Relaxed structures: Pnma NaMgF3(010) on Pnma BaCO3(101)

2 cells of NaMgF3(010) on 1 of BaCO3(101), with [100] along [010]; the film is strained by +3.5% and −2.2% in the plane and −0.2% along its normal. The learned potential PET-MAD placed the film on the substrate, for up to three pairs of terminations. DFT then relaxed up to 6 Å on each side of the interface, with the rest of the substrate held and the rest of the film rigid, and the same atoms of each slab alone.

The interface (16 Ba, 16 C, 60 F, 20 Mg, 20 Na and 48 O atoms), relaxed in r2SCAN+rVV10:
180
Lattice="5.3228 0 0 0 10.9029 0 0 0 51.84" pbc="T T F"
O 2.86 10.708 6.76
O 5.108 10.702 6.77
C 3.984 0.339 7.059
Ba 1.323 2.091 7.124
O 0.213 4.519 7.576
O 2.439 4.506 7.59
O 3.985 1.497 7.671
C 1.327 5.086 7.849
Ba 1.328 8.829 7.865
O 1.331 6.248 8.448
O 3.989 8.286 8.713
Ba 3.989 5.659 9.474
C 3.989 9.294 9.509
O 1.33 2.111 9.744
O 2.875 9.822 9.888
O 5.105 9.817 9.893
C 1.33 3.216 10.421
Ba 3.992 1.452 10.453
O 2.446 3.745 10.778
O 0.215 3.75 10.772
O 2.871 7.011 11.792
O 5.113 7.011 11.792
Ba 1.331 9.323 12.115
C 3.992 7.542 12.164
O 0.21 0.952 12.656
O 2.452 0.952 12.656
O 3.992 8.628 12.868
C 1.331 1.482 13.03
Ba 1.331 5.095 12.976
O 1.331 2.512 13.814
O 3.992 4.622 13.884
Ba 3.992 2.038 14.722
C 3.992 5.652 14.668
O 1.331 9.408 14.83
O 2.871 6.181 15.042
O 5.113 6.181 15.042
C 1.331 10.495 15.534
Ba 3.992 8.714 15.583
O 0.21 0.122 15.906
O 2.452 0.122 15.906
O 2.871 3.404 16.922
O 5.113 3.404 16.922
Ba 1.331 5.716 17.245
C 3.992 3.935 17.294
O 0.21 8.248 17.786
O 2.452 8.248 17.786
O 3.992 5.021 17.998
Ba 1.331 1.488 18.106
C 1.331 8.778 18.16
O 1.331 9.807 18.944
O 3.992 1.014 19.014
C 3.992 2.044 19.798
Ba 3.992 9.334 19.852
O 1.331 5.801 19.96
O 2.871 2.574 20.172
O 5.113 2.574 20.172
Ba 3.992 5.106 20.713
C 1.331 6.887 20.664
O 0.207 7.413 21.019
O 2.439 7.418 21.044
O 2.854 10.721 22.001
O 5.084 10.655 22.212
C 3.953 0.346 22.398
Ba 1.354 2.182 22.369
O 3.951 1.501 22.985
O 0.265 4.638 22.971
O 2.504 4.668 22.963
C 1.383 5.176 23.345
Ba 1.244 8.666 23.27
O 3.812 8.13 24.039
O 1.364 6.19 24.132
O 1.573 2.266 25.132
C 3.781 8.926 25.051
Ba 4.117 5.643 25.194
O 2.787 9.728 25.228
Ba 4.351 0.941 25.536
C 1.211 3.276 25.846
O 4.805 8.968 25.847
O 5.266 3.361 26.199
O 2.015 4.198 26.189
F 3.134 6.957 27.368
F 0.392 6.544 27.501
F 0.443 1.144 27.742
F 3.155 1.622 27.678
Mg 4.691 8.221 27.837
Mg 1.948 5.437 27.98
Mg 2.009 0.077 28.155
Mg 4.734 2.863 28.161
F 3.516 9.8 28.303
F 0.87 9.414 28.358
F 3.537 4.362 28.456
F 0.864 3.972 28.729
F 4.501 7.779 29.819
Na 4.866 5.543 29.894
F 1.879 6.1 29.882
Na 2.224 8.309 29.856
Na 4.881 10.858 29.873
F 1.863 0.611 29.977
F 4.495 2.209 29.979
Na 2.281 2.87 30.025
F 3.595 4.418 31.437
F 0.919 9.367 31.422
F 3.575 9.868 31.429
F 0.944 3.902 31.517
Mg 2 0.075 31.849
Mg 4.678 2.799 31.843
Mg 2.006 5.536 31.796
Mg 4.661 8.257 31.782
F 0.432 1.185 32.234
F 3.09 1.691 32.224
F 0.413 6.642 32.153
F 3.087 7.15 32.175
Na 4.42 0.132 33.718
Na 1.766 2.756 33.718
F 4.823 3.331 33.718
F 2.169 5.009 33.719
Na 4.42 5.583 33.718
Na 1.766 8.207 33.718
F 4.823 8.783 33.718
F 2.169 10.461 33.719
F 0.432 1.186 35.227
F 3.092 1.696 35.234
F 0.432 6.638 35.227
F 3.092 7.147 35.234
Mg 2.013 0.077 35.603
Mg 4.675 2.804 35.603
Mg 2.013 5.529 35.603
Mg 4.675 8.255 35.603
F 0.933 3.912 35.973
F 3.593 4.421 35.979
F 0.933 9.363 35.973
F 3.593 9.872 35.979
Na 4.926 0.024 37.489
F 1.855 0.596 37.488
F 4.527 2.278 37.488
Na 2.256 2.849 37.487
Na 4.926 5.475 37.489
F 1.855 6.048 37.488
F 4.527 7.729 37.488
Na 2.256 8.3 37.487
F 0.933 3.912 39.003
F 3.593 4.422 38.998
F 0.933 9.363 39.003
F 3.593 9.873 38.998
Mg 2.012 0.078 39.374
Mg 4.673 2.804 39.373
Mg 2.012 5.529 39.374
Mg 4.673 8.256 39.373
F 3.092 1.696 39.743
F 3.092 7.147 39.743
F 0.431 1.186 39.75
F 0.431 6.638 39.75
Na 4.431 0.122 41.258
Na 1.77 2.761 41.252
F 4.823 3.311 41.27
F 2.162 5.025 41.272
Na 4.431 5.573 41.258
Na 1.77 8.213 41.252
F 4.823 8.762 41.27
F 2.162 10.476 41.272
F 0.41 1.17 42.814
F 3.071 1.714 42.811
F 0.41 6.622 42.814
F 3.071 7.166 42.811
Mg 2.017 0.063 43.179
Mg 4.678 2.822 43.178
Mg 2.017 5.514 43.179
Mg 4.678 8.273 43.178
F 0.961 3.884 43.522
F 3.622 4.452 43.52
F 0.961 9.335 43.522
F 3.622 9.903 43.52
Na 4.929 0.217 44.891
Na 2.267 2.67 44.889
Na 4.929 5.669 44.891
Na 2.267 8.121 44.889
F 1.849 0.497 45.072
F 4.508 2.389 45.073
F 1.849 5.948 45.072
F 4.508 7.84 45.073

The strained slab of Pnma NaMgF3(010) alone (60 F, 20 Mg and 20 Na atoms), relaxed in r2SCAN+rVV10:
100
Lattice="5.3228 0 0 0 10.9029 0 0 0 30.72" pbc="T T F"
F 0.488 1.249 6.654
F 3.148 1.644 6.655
F 0.488 6.7 6.652
F 3.149 7.096 6.653
Mg 2.013 0.152 7.062
Mg 4.674 2.74 7.063
Mg 2.014 5.605 7.062
Mg 4.675 8.19 7.062
F 0.819 4.026 7.273
F 3.48 4.318 7.274
F 0.818 9.477 7.272
F 3.48 9.769 7.273
Na 4.856 0.015 8.822
Na 2.192 2.874 8.816
Na 4.859 5.465 8.826
Na 2.196 8.329 8.818
F 1.863 0.592 8.938
F 4.525 2.296 8.938
F 1.863 6.046 8.939
F 4.525 7.747 8.938
F 0.927 3.91 10.422
F 3.589 4.428 10.423
F 0.928 9.361 10.424
F 3.588 9.879 10.422
Mg 1.999 0.078 10.83
Mg 4.66 2.808 10.829
Mg 2 5.53 10.829
Mg 4.661 8.259 10.829
F 0.428 1.196 11.209
F 3.091 1.688 11.21
F 0.428 6.647 11.209
F 3.091 7.14 11.21
Na 4.418 0.13 12.72
Na 1.764 2.755 12.72
F 4.82 3.33 12.72
F 2.166 5.008 12.721
Na 4.418 5.582 12.72
Na 1.764 8.206 12.72
F 4.82 8.781 12.72
F 2.166 10.459 12.721
F 0.429 1.185 14.229
F 3.09 1.694 14.236
F 0.429 6.636 14.229
F 3.09 7.146 14.236
Mg 2.01 0.076 14.605
Mg 4.672 2.803 14.605
Mg 2.01 5.527 14.605
Mg 4.672 8.254 14.605
F 0.931 3.91 14.976
F 3.59 4.419 14.981
F 0.931 9.362 14.976
F 3.59 9.871 14.981
Na 4.924 0.022 16.491
F 1.853 0.595 16.49
F 4.524 2.277 16.49
Na 2.253 2.848 16.489
Na 4.924 5.474 16.491
F 1.853 6.046 16.49
F 4.524 7.728 16.49
Na 2.253 8.299 16.489
F 0.93 3.91 18.006
F 3.591 4.42 18
F 0.93 9.362 18.006
F 3.591 9.872 18
Mg 2.009 0.077 18.376
Mg 4.671 2.803 18.375
Mg 2.009 5.528 18.376
Mg 4.671 8.255 18.375
F 3.089 1.694 18.745
F 3.089 7.146 18.745
F 0.429 1.185 18.752
F 0.429 6.636 18.752
Na 4.428 0.12 20.26
Na 1.768 2.76 20.255
F 4.821 3.309 20.272
F 2.16 5.024 20.273
Na 4.428 5.572 20.26
Na 1.768 8.211 20.255
F 4.821 8.761 20.272
F 2.16 10.475 20.273
F 0.407 1.169 21.816
F 3.068 1.713 21.813
F 0.407 6.62 21.816
F 3.068 7.164 21.813
Mg 2.014 0.062 22.181
Mg 4.676 2.82 22.18
Mg 2.014 5.513 22.181
Mg 4.676 8.272 22.18
F 0.958 3.882 22.524
F 3.62 4.451 22.522
F 0.958 9.334 22.524
F 3.62 9.902 22.522
Na 4.926 0.216 23.893
Na 2.264 2.668 23.891
Na 4.926 5.667 23.893
Na 2.264 8.12 23.891
F 1.846 0.496 24.074
F 4.506 2.388 24.075
F 1.846 5.947 24.074
F 4.506 7.839 24.075

The interface (16 Ba, 16 C, 60 F, 20 Mg, 20 Na and 48 O atoms), relaxed in r2SCAN+rVV10:
180
Lattice="5.3228 0 0 0 10.9029 0 0 0 51.84" pbc="T T F"
O 2.86 10.708 6.734
O 5.108 10.702 6.744
C 3.984 0.339 7.034
Ba 1.323 2.091 7.099
O 3.985 1.497 7.646
O 0.213 4.519 7.55
O 2.439 4.506 7.565
C 1.327 5.086 7.824
Ba 1.328 8.829 7.84
O 1.331 6.248 8.422
O 3.989 8.286 8.687
Ba 3.989 5.659 9.448
C 3.989 9.294 9.483
O 1.33 2.111 9.719
O 2.875 9.822 9.863
O 5.105 9.817 9.868
Ba 3.992 1.452 10.427
C 1.33 3.216 10.395
O 0.215 3.75 10.746
O 2.446 3.745 10.752
O 2.871 7.011 11.767
O 5.113 7.011 11.767
C 3.992 7.542 12.139
Ba 1.331 9.323 12.09
O 0.21 0.952 12.631
O 2.452 0.952 12.631
O 3.992 8.628 12.843
C 1.331 1.482 13.004
Ba 1.331 5.095 12.95
O 1.331 2.512 13.788
O 3.992 4.622 13.859
C 3.992 5.652 14.643
Ba 3.992 2.038 14.697
O 1.331 9.408 14.804
O 2.871 6.181 15.016
O 5.113 6.181 15.016
C 1.331 10.495 15.508
Ba 3.992 8.714 15.557
O 0.21 0.122 15.88
O 2.452 0.122 15.88
O 2.871 3.404 16.897
O 5.113 3.404 16.897
Ba 1.331 5.716 17.22
C 3.992 3.935 17.269
O 0.21 8.248 17.761
O 2.452 8.248 17.761
O 3.992 5.021 17.973
Ba 1.331 1.488 18.08
C 1.331 8.778 18.134
O 1.331 9.807 18.918
O 3.992 1.014 18.989
C 3.992 2.044 19.773
Ba 3.992 9.334 19.827
O 1.331 5.801 19.934
O 2.871 2.574 20.146
O 5.113 2.574 20.146
C 1.331 6.887 20.638
Ba 3.992 5.106 20.687
O 0.218 7.415 21.013
O 2.45 7.406 21.014
O 5.13 10.658 22.028
O 2.892 10.633 22.09
Ba 1.331 2.108 22.31
C 4.015 0.301 22.364
O 4.011 1.453 22.95
O 0.175 4.647 22.908
O 2.411 4.617 22.963
C 1.285 5.139 23.332
Ba 1.377 8.707 23.323
O 1.285 6.128 24.16
O 4.116 8.164 24.165
O 1.294 1.995 25.015
Ba 3.889 5.607 25.068
C 4.071 9.102 25.059
O 5.136 9.788 25.32
Ba 3.996 1.309 25.591
O 2.959 9.367 25.646
C 1.321 3.097 25.705
O 0.241 3.756 25.904
O 2.446 3.51 26.176
Na 0.851 10.396 27.465
F 3.025 5.954 27.635
F 0.225 7.552 27.634
F 2.819 0.534 27.77
F 0.09 1.771 27.82
Na 0.811 5.316 27.759
Na 3.344 8.171 27.759
Na 3.28 2.659 28.185
F 4.641 9.705 29.121
F 4.613 4.194 29.162
F 1.975 9.219 29.167
F 1.885 3.839 29.252
Mg 0.405 8.08 29.528
Mg 0.401 2.561 29.605
Mg 3.101 5.404 29.551
Mg 3.075 10.825 29.607
F 1.506 6.487 29.917
F 4.164 6.99 29.98
F 1.549 1.066 30.107
F 4.13 1.532 30.1
F 0.546 3.171 31.496
F 3.234 4.865 31.464
Na 0.196 5.41 31.463
Na 2.827 8.015 31.501
F 0.569 8.585 31.459
F 3.248 10.241 31.486
Na 0.177 10.838 31.5
Na 2.81 2.61 31.572
F 1.493 1.007 33.004
F 4.154 1.516 33.012
F 1.493 6.458 33.004
F 4.154 6.968 33.012
Mg 0.413 2.625 33.381
Mg 3.074 5.349 33.381
Mg 0.413 8.076 33.381
Mg 3.074 10.801 33.381
F 1.994 3.732 33.751
F 4.654 4.241 33.757
F 1.994 9.184 33.751
F 4.654 9.693 33.757
F 2.916 0.417 35.266
F 0.265 2.099 35.266
Na 3.317 2.67 35.265
Na 0.664 5.296 35.266
F 2.916 5.869 35.266
F 0.265 7.55 35.266
Na 3.317 8.121 35.265
Na 0.664 10.747 35.266
F 1.994 3.733 36.781
F 4.654 4.242 36.776
F 1.994 9.184 36.781
F 4.654 9.694 36.776
Mg 0.412 2.625 37.151
Mg 3.073 5.35 37.151
Mg 0.412 8.077 37.151
Mg 3.073 10.802 37.151
F 1.492 1.007 37.528
F 4.153 1.517 37.521
F 1.492 6.458 37.528
F 4.153 6.968 37.521
Na 2.827 2.577 39.036
F 0.561 3.152 39.036
F 3.23 4.83 39.037
Na 0.159 5.404 39.036
Na 2.827 8.028 39.036
F 0.561 8.603 39.036
F 3.23 10.281 39.037
Na 0.159 10.855 39.036
F 1.491 1.015 40.55
F 4.153 1.514 40.55
F 1.491 6.466 40.55
F 4.153 6.965 40.55
Mg 0.404 2.63 40.924
Mg 3.064 5.35 40.926
Mg 0.404 8.082 40.924
Mg 3.064 10.802 40.926
F 1.988 3.735 41.327
F 4.649 4.244 41.33
F 1.988 9.186 41.327
F 4.649 9.696 41.33
F 2.931 0.411 42.816
F 0.271 2.12 42.816
F 2.931 5.862 42.816
F 0.271 7.572 42.816
Na 3.275 2.697 42.916
Na 0.613 5.287 42.917
Na 3.275 8.149 42.916
Na 0.613 10.738 42.917
F 1.894 3.844 44.491
F 4.556 4.14 44.495
F 1.894 9.296 44.491
F 4.556 9.591 44.495
Mg 0.426 2.56 44.689
Mg 3.088 5.423 44.69
Mg 0.426 8.011 44.689
Mg 3.088 10.875 44.69
F 1.567 1.073 45.11
F 4.227 1.46 45.108
F 1.567 6.524 45.11
F 4.227 6.911 45.108

The strained slab of Pnma NaMgF3(010) alone (60 F, 20 Mg and 20 Na atoms), relaxed in r2SCAN+rVV10:
100
Lattice="5.3228 0 0 0 10.9029 0 0 0 30.72" pbc="T T F"
F 2.897 0.304 6.644
F 0.236 2.211 6.644
F 2.898 5.757 6.644
F 0.236 7.662 6.644
Na 0.655 0.04 6.814
Na 3.317 2.477 6.816
Na 0.655 5.489 6.814
Na 3.315 7.929 6.813
F 2.044 3.679 8.22
F 4.705 4.288 8.219
F 2.045 9.129 8.222
F 4.707 9.741 8.221
Mg 0.415 2.637 8.536
Mg 3.077 5.331 8.536
Mg 0.415 8.087 8.536
Mg 3.077 10.782 8.536
F 1.469 0.982 8.896
F 4.13 1.534 8.897
F 1.468 6.433 8.897
F 4.13 6.986 8.897
F 0.561 3.121 10.449
F 3.225 4.847 10.449
F 0.56 8.571 10.449
F 3.225 10.299 10.449
Na 2.838 2.583 10.457
Na 0.175 5.383 10.457
Na 2.838 8.036 10.454
Na 0.177 10.833 10.453
F 1.492 1.004 11.972
F 4.152 1.513 11.979
F 1.492 6.455 11.972
F 4.152 6.964 11.979
Mg 0.412 2.621 12.348
Mg 3.073 5.346 12.348
Mg 0.412 8.073 12.348
Mg 3.073 10.797 12.348
F 1.993 3.729 12.718
F 4.653 4.238 12.724
F 1.993 9.181 12.718
F 4.653 9.689 12.724
F 2.915 0.414 14.233
F 0.264 2.095 14.233
Na 3.316 2.666 14.232
Na 0.663 5.292 14.234
F 2.915 5.865 14.233
F 0.264 7.547 14.233
Na 3.316 8.118 14.232
Na 0.663 10.744 14.234
F 1.993 3.729 15.748
F 4.653 4.239 15.743
F 1.993 9.181 15.748
F 4.653 9.69 15.743
Mg 0.41 2.622 16.118
Mg 3.072 5.347 16.119
Mg 0.41 8.073 16.118
Mg 3.072 10.798 16.119
F 1.491 1.004 16.495
F 4.152 1.513 16.488
F 1.491 6.455 16.495
F 4.152 6.965 16.488
Na 2.826 2.573 18.003
F 0.56 3.148 18.003
F 3.229 4.827 18.004
Na 0.157 5.4 18.003
Na 2.826 8.025 18.003
F 0.56 8.6 18.003
F 3.229 10.278 18.004
Na 0.157 10.852 18.003
F 1.49 1.011 19.517
F 4.152 1.511 19.518
F 1.49 6.463 19.517
F 4.152 6.962 19.518
Mg 0.403 2.627 19.892
Mg 3.063 5.347 19.893
Mg 0.403 8.078 19.892
Mg 3.063 10.798 19.893
F 1.986 3.731 20.294
F 4.648 4.241 20.298
F 1.986 9.183 20.294
F 4.648 9.692 20.298
F 2.93 0.407 21.783
F 0.27 2.117 21.784
F 2.93 5.859 21.783
F 0.27 7.568 21.784
Na 3.274 2.694 21.883
Na 0.612 5.283 21.885
Na 3.274 8.145 21.883
Na 0.612 10.735 21.885
F 1.893 3.841 23.458
F 4.555 4.136 23.462
F 1.893 9.292 23.458
F 4.555 9.588 23.462
Mg 0.425 2.557 23.657
Mg 3.087 5.42 23.657
Mg 0.425 8.008 23.657
Mg 3.087 10.871 23.657
F 1.566 1.069 24.077
F 4.226 1.457 24.076
F 1.566 6.521 24.077
F 4.226 6.908 24.076
